Relaxed surfaces of AsSc3Te2 (R-3m)

Miller indices refer to the conventional cell with roughly a = 4.0 Å, c = 30.4 Å. A slab's termination, or an adsorbate's site, needn't be the most stable one. Unless it was free, the lattice is the bulk crystal's, which may come from another functional.

A (01-12) slab with O added as an adsorbate (As6OSc18Te12), relaxed in RPBE with the first 24 atoms held:
37
Lattice="8.137 0 0 0 10.5555 0 0 0 24.8631" pbc="T T F"
Te 0 2.107 6.122
Te 4.069 2.107 6.122
Sc 2.034 0.109 7.235
Sc 6.103 0.109 7.235
As 0 8.941 7.714
As 4.069 8.941 7.714
Sc 2.034 3.396 7.808
Sc 6.103 3.396 7.808
Sc 2.034 7.41 8.673
Sc 6.103 7.41 8.673
Te 0 5.18 9.09
Te 4.069 5.18 9.09
Te 2.034 1.36 9.813
Te 6.103 1.36 9.813
Sc 0 9.827 10.44
Sc 4.069 9.827 10.44
Sc 0 2.926 11.182
Sc 4.069 2.926 11.182
As 2.034 8.203 11.182
As 6.103 8.203 11.182
Sc 0 6.58 11.923
Sc 4.069 6.58 11.923
Te 2.034 4.491 12.55
Te 6.103 4.491 12.55
Te 4.134 0.703 13.173
Te 8.071 0.703 13.173
Sc 6.103 8.974 13.702
Sc 2.034 9.187 14.197
Sc 6.103 2.437 14.545
As 4.077 7.398 14.662
As 8.128 7.398 14.662
Sc 2.034 1.749 15.084
Sc 2.034 5.638 15.141
Sc 6.103 5.687 15.159
O 2.034 10.524 15.624
Te 4.071 3.67 16.268
Te 8.135 3.67 16.268

A (01-12) slab with CO added as an adsorbate (As6COSc18Te12), relaxed in RPBE with the first 24 atoms held:
38
Lattice="8.137 0 0 0 10.5555 0 0 0 24.8631" pbc="T T F"
Te 0 2.107 6.122
Te 4.069 2.107 6.122
Sc 2.034 0.109 7.235
Sc 6.103 0.109 7.235
As 0 8.941 7.714
As 4.069 8.941 7.714
Sc 2.034 3.396 7.808
Sc 6.103 3.396 7.808
Sc 2.034 7.41 8.673
Sc 6.103 7.41 8.673
Te 0 5.18 9.09
Te 4.069 5.18 9.09
Te 2.034 1.36 9.813
Te 6.103 1.36 9.813
Sc 0 9.827 10.44
Sc 4.069 9.827 10.44
Sc 0 2.926 11.182
Sc 4.069 2.926 11.182
As 2.034 8.203 11.182
As 6.103 8.203 11.182
Sc 0 6.58 11.923
Sc 4.069 6.58 11.923
Te 2.034 4.491 12.55
Te 6.103 4.491 12.55
Te 0.031 0.688 13.233
Te 4.038 0.688 13.233
Sc 2.034 9.007 13.683
Sc 6.103 9.041 13.705
Sc 6.103 2.338 14.631
Sc 2.034 2.481 14.576
As 4.077 7.482 14.636
As 8.129 7.482 14.636
Sc 6.103 5.731 15.119
Sc 2.034 5.775 15.119
Te 0.017 3.785 16.241
Te 4.051 3.785 16.241
C 6.103 0.842 16.352
O 6.103 0.118 17.255

A (01-12) slab with CO added as an adsorbate (As6COSc18Te12), relaxed in RPBE with the first 24 atoms held:
38
Lattice="8.137 0 0 0 10.5555 0 0 0 24.8631" pbc="T T F"
Te 0 2.107 6.122
Te 4.069 2.107 6.122
Sc 2.034 0.109 7.235
Sc 6.103 0.109 7.235
As 0 8.941 7.714
As 4.069 8.941 7.714
Sc 2.034 3.396 7.808
Sc 6.103 3.396 7.808
Sc 2.034 7.41 8.673
Sc 6.103 7.41 8.673
Te 0 5.18 9.09
Te 4.069 5.18 9.09
Te 2.034 1.36 9.813
Te 6.103 1.36 9.813
Sc 0 9.827 10.44
Sc 4.069 9.827 10.44
Sc 0 2.926 11.182
Sc 4.069 2.926 11.182
As 2.034 8.203 11.182
As 6.103 8.203 11.182
Sc 0 6.58 11.923
Sc 4.069 6.58 11.923
Te 2.034 4.491 12.55
Te 6.103 4.491 12.55
Te 4.143 0.71 13.181
Te 8.06 0.71 13.181
Sc 6.102 8.986 13.696
Sc 2.033 9.15 13.846
Sc 6.102 2.472 14.567
As 0.001 7.445 14.633
As 4.066 7.444 14.633
Sc 2.034 2.094 14.809
Sc 2.033 5.687 15.127
Sc 6.102 5.752 15.131
C 2.034 10.427 15.64
Te 4.091 3.763 16.243
Te 8.112 3.763 16.243
O 2.035 0.684 16.546

A (01-12) slab with CO added as an adsorbate (As6COSc18Te12), relaxed in RPBE with the first 24 atoms held:
38
Lattice="8.137 0 0 0 10.5555 0 0 0 24.8631" pbc="T T F"
Te 0 2.107 6.122
Te 4.069 2.107 6.122
Sc 2.034 0.109 7.235
Sc 6.103 0.109 7.235
As 0 8.941 7.714
As 4.069 8.941 7.714
Sc 2.034 3.396 7.808
Sc 6.103 3.396 7.808
Sc 2.034 7.41 8.673
Sc 6.103 7.41 8.673
Te 0 5.18 9.09
Te 4.069 5.18 9.09
Te 2.034 1.36 9.813
Te 6.103 1.36 9.813
Sc 0 9.827 10.44
Sc 4.069 9.827 10.44
Sc 0 2.926 11.182
Sc 4.069 2.926 11.182
As 2.034 8.203 11.182
As 6.103 8.203 11.182
Sc 0 6.58 11.923
Sc 4.069 6.58 11.923
Te 2.034 4.491 12.55
Te 6.103 4.491 12.55
Te 0.005 0.678 13.27
Te 4.064 0.678 13.27
Sc 2.034 9.004 13.685
Sc 6.103 9.015 13.683
Sc 2.034 2.472 14.559
Sc 6.103 2.453 14.552
As 4.084 7.48 14.631
As 8.121 7.48 14.631
Sc 6.103 5.745 15.124
Sc 2.034 5.781 15.205
Te 4.078 3.727 16.239
Te 8.128 3.727 16.239
C 2.034 6.852 17.262
O 2.034 7.442 18.249
